Relaxed structures from a DFT study of HNMe2 adsorbed on fluorinated β-Ga2O3(010), with 2.9 terminal F and 8.7 bridging F per nm²

They can include metastable forms and reference structures, such as a clean host or a free molecule. Learned potentials proposed many of the starting structures, and made any amorphous part.

A slab (C2F32Ga48H7NO56), relaxed in r2SCAN+rVV10 with the first 48 atoms held:
146
Lattice="11.595 0 0 -2.9132 11.8541 0 0 0 31" pbc="T T F"
F 0.421 1.846 5.002
F 6.207 1.847 5.006
F 2.45 10.017 5.001
F 8.243 10.016 5
F 1.438 5.93 5.186
F 7.235 5.929 5.186
F 4.337 5.929 5.371
F 10.134 5.93 5.371
Ga 0.072 5.023 6.224
Ga 5.868 5.022 6.224
Ga 2.802 6.839 6.224
Ga 8.6 6.838 6.224
F 1.545 0.019 6.572
F 7.342 0.02 6.572
Ga 1.179 1.976 6.566
Ga 6.975 1.976 6.567
O 1.456 3.825 6.609
F 4.438 3.794 6.647
O 7.253 3.825 6.608
F 10.237 3.793 6.646
O 1.418 8.035 6.608
O 7.216 8.034 6.609
F -1.565 8.067 6.646
F 4.232 8.066 6.645
Ga 1.692 9.885 6.566
Ga 7.489 9.884 6.566
F 1.327 11.842 6.574
F 7.125 11.844 6.573
O 0.003 5.939 7.832
O 2.871 5.923 7.832
O 5.801 5.938 7.832
O 8.669 5.922 7.832
O 2.711 2.022 7.922
O 8.508 2.022 7.923
Ga 2.882 4.02 7.894
Ga 8.68 4.019 7.893
Ga -0.009 7.841 7.893
Ga 5.79 7.84 7.894
O 0.161 9.838 7.921
O 5.959 9.839 7.92
Ga 4.268 1.071 8.055
Ga 10.066 1.071 8.054
O 0.104 1.823 8.086
O 5.9 1.823 8.087
O 2.77 10.037 8.085
O 8.567 10.038 8.085
Ga -1.396 10.79 8.053
Ga 4.402 10.79 8.053
Ga -0.043 4.848 9.32
Ga 5.766 4.844 9.316
Ga 2.907 7.017 9.316
Ga 8.706 7.012 9.319
O 4.157 3.969 9.375
O 9.953 3.959 9.374
O -1.285 7.893 9.374
O 4.514 7.891 9.376
O 7.331 3.834 9.472
O 1.537 3.858 9.465
O 1.337 8.02 9.469
O 7.131 8.011 9.47
O 4.256 0.064 9.585
O 10.065 0.056 9.58
Ga 7.143 1.836 9.57
Ga 1.344 1.863 9.554
Ga 1.541 10.01 9.563
Ga 7.325 10.001 9.562
O -1.396 11.805 9.583
O 4.406 11.776 9.619
O 8.614 5.973 10.848
Ga 2.976 4.092 10.885
Ga 8.773 4.053 10.894
O 0.062 5.88 10.854
O 5.861 5.864 10.858
O 2.812 6.006 10.863
Ga -0.109 7.792 10.889
Ga 5.685 7.781 10.891
O 2.785 2.098 10.978
O 8.585 2.062 10.991
O 0.078 9.78 10.976
O 5.877 9.774 11
Ga 4.355 1.091 11.123
Ga 10.166 1.083 11.114
O 5.986 1.92 11.097
O 0.165 1.983 11.066
O 2.701 9.917 11.086
O 8.502 9.891 11.076
Ga -1.493 10.783 11.122
Ga 4.31 10.794 11.213
O 4.205 4.125 12.365
O 10.018 4.121 12.368
Ga 5.859 4.822 12.372
Ga 0.05 4.877 12.389
Ga 2.822 7.024 12.39
Ga 8.635 6.97 12.381
O -1.341 7.741 12.378
O 4.472 7.734 12.403
Ga 1.438 1.929 12.541
O 1.611 3.937 12.518
O 7.424 3.897 12.513
O 7.083 7.921 12.503
O 1.256 7.956 12.523
O 1.44 0.026 12.603
O 4.276 0.025 12.614
Ga 7.233 1.861 12.609
Ga 7.226 9.949 12.555
Ga 1.413 9.98 12.551
O 7.222 11.852 12.599
O 4.336 11.806 12.779
O 8.673 2.114 13.849
F -0.107 2.172 13.798
F 5.664 2.198 13.76
F 2.933 9.731 13.76
F 8.782 9.709 13.81
O -0.011 9.768 13.831
O 2.826 2.146 13.853
Ga 3.12 3.991 13.876
Ga 8.933 3.957 13.879
F 0.086 5.941 13.88
F 5.902 5.89 13.862
F 8.588 5.923 13.886
F 2.786 5.961 13.891
Ga -0.246 7.914 13.879
Ga 5.64 7.851 13.861
O 5.851 9.706 13.858
Ga 10.082 0.931 14.193
Ga 4.188 0.958 14.219
Ga -1.403 10.96 14.21
Ga 4.434 10.828 14.427
F 0.011 0.018 15.063
F 5.529 0.148 15.16
F 2.784 0.026 15.272
F 8.866 0.017 15.276
F 3.819 4.13 15.471
F 9.645 4.103 15.468
F -0.818 7.775 15.525
F 5.169 7.663 15.555
H 2.818 8.49 15.805
H 4.857 9.375 16.341
H 2.005 9.997 16.303
N 4.12 10.084 16.291
C 2.847 9.335 16.484
H 3.554 11.825 17.338
C 4.308 11.045 17.409
H 5.296 11.486 17.353
H 2.815 8.961 17.509
H 4.194 10.514 18.355

A slab (C2F32Ga48H7NO56), relaxed in r2SCAN+rVV10 with the first 48 atoms held:
146
Lattice="11.595 0 0 -2.9132 11.8541 0 0 0 31" pbc="T T F"
F 0.421 1.846 5.002
F 6.207 1.847 5.006
F 2.45 10.017 5.001
F 8.243 10.016 5
F 1.438 5.93 5.186
F 7.235 5.929 5.186
F 4.337 5.929 5.371
F 10.134 5.93 5.371
Ga 0.072 5.023 6.224
Ga 5.868 5.022 6.224
Ga 2.802 6.839 6.224
Ga 8.6 6.838 6.224
F 1.545 0.019 6.572
F 7.342 0.02 6.572
Ga 1.179 1.976 6.566
Ga 6.975 1.976 6.567
O 1.456 3.825 6.609
F 4.438 3.794 6.647
O 7.253 3.825 6.608
F 10.237 3.793 6.646
O 1.418 8.035 6.608
O 7.216 8.034 6.609
F -1.565 8.067 6.646
F 4.232 8.066 6.645
Ga 1.692 9.885 6.566
Ga 7.489 9.884 6.566
F 1.327 11.842 6.574
F 7.125 11.844 6.573
O 0.003 5.939 7.832
O 2.871 5.923 7.832
O 5.801 5.938 7.832
O 8.669 5.922 7.832
O 2.711 2.022 7.922
O 8.508 2.022 7.923
Ga 2.882 4.02 7.894
Ga 8.68 4.019 7.893
Ga -0.009 7.841 7.893
Ga 5.79 7.84 7.894
O 0.161 9.838 7.921
O 5.959 9.839 7.92
Ga 4.268 1.071 8.055
Ga 10.066 1.071 8.054
O 0.104 1.823 8.086
O 5.9 1.823 8.087
O 2.77 10.037 8.085
O 8.567 10.038 8.085
Ga -1.396 10.79 8.053
Ga 4.402 10.79 8.053
Ga -0.034 4.849 9.319
Ga 5.765 4.843 9.316
Ga 2.905 7.017 9.316
Ga 8.714 7.012 9.32
O 4.157 3.97 9.377
O 9.957 3.968 9.374
O -1.281 7.902 9.374
O 4.514 7.892 9.374
O 1.541 3.85 9.47
O 7.334 3.841 9.469
O 1.34 8.027 9.471
O 7.134 8.003 9.464
O 4.265 0.083 9.62
O 10.067 0.055 9.584
Ga 1.347 1.86 9.562
Ga 7.13 1.851 9.563
Ga 1.529 10.025 9.57
Ga 7.328 9.998 9.555
O -1.395 11.805 9.58
O 4.415 11.796 9.585
O 0.057 5.888 10.848
Ga 2.986 4.08 10.891
Ga 8.78 4.068 10.889
O 5.859 5.855 10.863
O 2.811 5.997 10.858
O 8.608 5.981 10.854
Ga -0.102 7.808 10.894
Ga 5.695 7.769 10.885
O 2.794 2.087 11.001
O 8.593 2.08 10.976
O 0.087 9.798 10.991
O 5.886 9.762 10.978
Ga 10.165 1.078 11.122
O 5.971 1.944 11.086
O 0.169 1.97 11.076
O 2.685 9.941 11.097
O 8.506 9.877 11.066
Ga -1.494 10.777 11.113
Ga 4.316 10.77 11.123
Ga 4.361 1.067 11.214
O 4.199 4.126 12.403
O 10.012 4.12 12.378
Ga 5.849 4.837 12.39
Ga 0.036 4.891 12.38
Ga 2.812 7.039 12.373
Ga 8.621 6.984 12.389
O -1.347 7.74 12.368
O 4.466 7.735 12.365
O 1.588 3.94 12.503
O 7.415 3.905 12.523
O 7.06 7.923 12.518
O 1.247 7.963 12.514
Ga 7.233 9.932 12.541
O 1.449 0.009 12.599
Ga 1.445 1.912 12.554
Ga 7.259 1.88 12.552
Ga 1.438 10 12.609
O 4.395 11.836 12.614
O 7.231 11.835 12.603
O 4.336 0.055 12.78
F 5.739 2.129 13.762
O 8.683 2.093 13.831
F -0.111 2.152 13.81
O -0.002 9.747 13.848
F 3.006 9.662 13.76
F 8.777 9.689 13.798
O 2.819 2.156 13.86
Ga 8.917 3.947 13.879
Ga 3.032 4.01 13.861
F 0.083 5.937 13.886
F 5.885 5.9 13.891
F 8.585 5.92 13.88
F 2.769 5.971 13.862
Ga -0.262 7.904 13.879
Ga 5.551 7.87 13.876
O 5.845 9.714 13.853
Ga 10.074 0.9 14.209
Ga -1.411 10.931 14.193
Ga 4.482 10.903 14.22
Ga 4.236 1.033 14.428
F 8.661 11.844 15.063
F 3.142 11.712 15.162
F -0.194 11.843 15.275
F 5.888 11.835 15.272
F 9.485 4.086 15.526
F 4.851 7.731 15.471
F -0.972 7.758 15.469
F 3.506 4.198 15.553
H 5.864 3.361 15.807
N 4.548 1.777 16.292
H 6.663 1.851 16.316
H 3.816 2.492 16.338
C 5.825 2.519 16.49
H 5.1 0.035 17.338
H 3.36 0.383 17.356
C 4.351 0.819 17.41
H 5.854 2.897 17.513
H 4.47 1.35 18.355

A slab (C2F32Ga48H7NO56), relaxed in r2SCAN+rVV10 with the first 48 atoms held:
146
Lattice="11.595 0 0 -2.9132 11.8541 0 0 0 31" pbc="T T F"
F 0.421 1.846 5.002
F 6.207 1.847 5.006
F 2.45 10.017 5.001
F 8.243 10.016 5
F 1.438 5.93 5.186
F 7.235 5.929 5.186
F 4.337 5.929 5.371
F 10.134 5.93 5.371
Ga 0.072 5.023 6.224
Ga 5.868 5.022 6.224
Ga 2.802 6.839 6.224
Ga 8.6 6.838 6.224
F 1.545 0.019 6.572
F 7.342 0.02 6.572
Ga 1.179 1.976 6.566
Ga 6.975 1.976 6.567
O 1.456 3.825 6.609
F 4.438 3.794 6.647
O 7.253 3.825 6.608
F 10.237 3.793 6.646
O 1.418 8.035 6.608
O 7.216 8.034 6.609
F -1.565 8.067 6.646
F 4.232 8.066 6.645
Ga 1.692 9.885 6.566
Ga 7.489 9.884 6.566
F 1.327 11.842 6.574
F 7.125 11.844 6.573
O 0.003 5.939 7.832
O 2.871 5.923 7.832
O 5.801 5.938 7.832
O 8.669 5.922 7.832
O 2.711 2.022 7.922
O 8.508 2.022 7.923
Ga 2.882 4.02 7.894
Ga 8.68 4.019 7.893
Ga -0.009 7.841 7.893
Ga 5.79 7.84 7.894
O 0.161 9.838 7.921
O 5.959 9.839 7.92
Ga 4.268 1.071 8.055
Ga 10.066 1.071 8.054
O 0.104 1.823 8.086
O 5.9 1.823 8.087
O 2.77 10.037 8.085
O 8.567 10.038 8.085
Ga -1.396 10.79 8.053
Ga 4.402 10.79 8.053
Ga -0.042 4.849 9.321
Ga 5.766 4.843 9.314
Ga 2.906 7.018 9.315
Ga 8.706 7.013 9.319
O 4.158 3.968 9.374
O 9.953 3.96 9.374
O -1.286 7.895 9.374
O 4.513 7.895 9.372
O 7.332 3.833 9.471
O 1.536 3.856 9.466
O 1.338 8.021 9.47
O 7.131 8.014 9.47
O 4.257 0.063 9.585
O 10.066 0.056 9.582
Ga 7.145 1.834 9.568
Ga 1.344 1.861 9.556
Ga 1.543 10.009 9.566
Ga 7.328 10.002 9.565
O -1.396 11.804 9.585
O 4.406 11.775 9.62
O 8.612 5.975 10.847
Ga 2.977 4.091 10.883
Ga 8.774 4.054 10.893
O 0.062 5.882 10.854
O 5.86 5.867 10.853
O 2.808 6.004 10.859
Ga -0.11 7.795 10.889
Ga 5.684 7.783 10.883
O 2.788 2.097 10.979
O 8.587 2.06 10.989
O 0.08 9.782 10.981
O 5.878 9.776 11.008
Ga 4.357 1.087 11.123
Ga 10.167 1.08 11.118
O 5.988 1.917 11.094
O 0.167 1.978 11.07
O 2.701 9.917 11.094
O 8.5 9.895 11.082
Ga -1.493 10.783 11.125
Ga 4.311 10.794 11.216
O 4.207 4.133 12.36
O 10.022 4.121 12.365
Ga 5.863 4.821 12.365
Ga 0.053 4.878 12.388
Ga 2.815 7.021 12.387
Ga 8.629 6.975 12.379
O -1.347 7.746 12.374
O 4.459 7.745 12.38
Ga 1.443 1.929 12.543
O 1.612 3.935 12.517
O 7.429 3.902 12.504
O 7.077 7.928 12.504
O 1.25 7.954 12.523
O 1.446 0.027 12.608
O 4.285 0.023 12.618
Ga 7.238 1.86 12.603
Ga 7.223 9.948 12.568
Ga 1.418 9.976 12.561
O 7.222 11.851 12.608
O 4.339 11.803 12.782
F 5.664 2.227 13.74
O 8.677 2.122 13.838
F -0.102 2.17 13.803
F 5.923 5.901 13.847
Ga 5.611 7.855 13.842
F 2.916 9.719 13.802
F 8.786 9.713 13.814
O -0.008 9.764 13.84
O 2.835 2.148 13.853
Ga 3.127 3.993 13.874
Ga 8.936 3.963 13.874
F 0.082 5.942 13.88
F 8.594 5.928 13.884
F 2.78 5.952 13.883
Ga -0.257 7.912 13.878
O 5.852 9.702 13.893
Ga 10.081 0.937 14.197
Ga 4.211 0.97 14.214
Ga -1.393 10.965 14.215
Ga 4.425 10.852 14.452
F 0.017 0.018 15.07
F 5.606 0.193 15.125
F 2.82 0.027 15.267
F 8.84 0.055 15.28
F 3.842 4.128 15.463
F 9.644 4.105 15.466
F 4.963 7.58 15.473
F -0.859 7.775 15.514
H 4.35 9.025 16.02
H 2.018 9.723 16.012
N 4.107 9.998 16.262
C 2.725 9.95 16.805
H 6.078 10.226 16.986
H 2.472 10.911 17.241
C 5.061 10.374 17.335
H 2.68 9.173 17.57
H 4.919 11.42 17.6
H 4.877 9.745 18.207

A slab (C2F32Ga48H7NO56), relaxed in r2SCAN+rVV10 with the first 48 atoms held:
146
Lattice="11.595 0 0 -2.9132 11.8541 0 0 0 31" pbc="T T F"
F 0.421 1.846 5.002
F 6.207 1.847 5.006
F 2.45 10.017 5.001
F 8.243 10.016 5
F 1.438 5.93 5.186
F 7.235 5.929 5.186
F 4.337 5.929 5.371
F 10.134 5.93 5.371
Ga 0.072 5.023 6.224
Ga 5.868 5.022 6.224
Ga 2.802 6.839 6.224
Ga 8.6 6.838 6.224
F 1.545 0.019 6.572
F 7.342 0.02 6.572
Ga 1.179 1.976 6.566
Ga 6.975 1.976 6.567
O 1.456 3.825 6.609
F 4.438 3.794 6.647
O 7.253 3.825 6.608
F 10.237 3.793 6.646
O 1.418 8.035 6.608
O 7.216 8.034 6.609
F -1.565 8.067 6.646
F 4.232 8.066 6.645
Ga 1.692 9.885 6.566
Ga 7.489 9.884 6.566
F 1.327 11.842 6.574
F 7.125 11.844 6.573
O 0.003 5.939 7.832
O 2.871 5.923 7.832
O 5.801 5.938 7.832
O 8.669 5.922 7.832
O 2.711 2.022 7.922
O 8.508 2.022 7.923
Ga 2.882 4.02 7.894
Ga 8.68 4.019 7.893
Ga -0.009 7.841 7.893
Ga 5.79 7.84 7.894
O 0.161 9.838 7.921
O 5.959 9.839 7.92
Ga 4.268 1.071 8.055
Ga 10.066 1.071 8.054
O 0.104 1.823 8.086
O 5.9 1.823 8.087
O 2.77 10.037 8.085
O 8.567 10.038 8.085
Ga -1.396 10.79 8.053
Ga 4.402 10.79 8.053
Ga -0.038 4.847 9.317
Ga 5.764 4.841 9.315
Ga 2.908 7.02 9.313
Ga 8.716 7.011 9.321
O 4.157 3.964 9.372
O 9.955 3.961 9.372
O -1.28 7.903 9.374
O 4.517 7.894 9.375
O 1.54 3.85 9.466
O 7.329 3.832 9.474
O 1.344 8.032 9.472
O 7.136 8.004 9.463
O 4.262 0.088 9.622
O 10.067 0.053 9.581
Ga 7.128 1.843 9.571
Ga 1.346 1.861 9.558
Ga 1.53 10.028 9.572
Ga 7.328 9.997 9.554
O -1.394 11.809 9.576
O 4.415 11.789 9.594
O 0.057 5.892 10.84
O 8.609 5.968 10.848
Ga 2.981 4.084 10.88
Ga 8.778 4.055 10.889
O 5.86 5.851 10.861
O 2.817 6.002 10.856
Ga -0.099 7.814 10.893
Ga 5.702 7.767 10.884
O 2.789 2.085 11.01
O 8.59 2.07 10.984
O 0.088 9.804 10.989
O 5.889 9.765 10.984
Ga 10.162 1.073 11.118
O 5.978 1.918 11.109
O 0.161 1.977 11.067
O 8.515 9.879 11.06
O 2.68 9.966 11.104
Ga -1.489 10.786 11.111
Ga 4.321 10.777 11.149
Ga 4.357 1.064 11.217
O 4.212 4.096 12.369
O 10.012 4.118 12.373
Ga 5.855 4.827 12.384
Ga 0.034 4.897 12.373
Ga 8.626 6.967 12.384
Ga 2.812 7.052 12.366
O -1.346 7.731 12.365
O 4.468 7.74 12.361
Ga 1.425 1.93 12.544
O 7.412 3.887 12.532
O 1.593 3.955 12.482
O 7.068 7.91 12.497
O 1.246 7.965 12.506
Ga 7.249 9.924 12.534
O 1.456 0.023 12.595
Ga 7.256 1.861 12.581
Ga 1.446 10.013 12.622
O 7.245 11.833 12.6
O 4.402 11.814 12.668
O 4.316 0.082 12.808
F 3.001 9.68 13.742
F 5.737 2.085 13.825
O 8.684 2.086 13.846
F -0.117 2.176 13.802
Ga 3.062 4.04 13.836
O -0.006 9.742 13.832
F 8.783 9.681 13.791
O 2.739 2.204 13.91
Ga 8.925 3.939 13.88
F 0.082 5.933 13.885
F 5.897 5.902 13.877
F 8.586 5.91 13.88
F 2.75 5.974 13.856
Ga 5.564 7.848 13.869
Ga -0.258 7.9 13.873
O 5.896 9.682 13.863
Ga 10.102 0.907 14.204
Ga -1.412 10.922 14.18
Ga 4.557 10.857 14.269
Ga 4.134 1.104 14.418
F 0.034 0.005 15.05
F -0.187 11.806 15.275
F 6.018 11.814 15.287
F 3.862 4.229 15.392
F 4.815 7.731 15.444
F 3.389 11.489 15.444
F 9.551 4.085 15.506
F -0.959 7.758 15.467
H 6.698 1.857 16.064
N 4.643 1.417 16.344
H 5.632 3.276 16.288
H 4.897 0.471 16.627
C 5.847 2.259 16.603
H 3.273 2.894 16.951
H 2.657 1.226 17.069
C 3.517 1.87 17.212
H 6.052 2.243 17.674
H 3.844 1.826 18.252
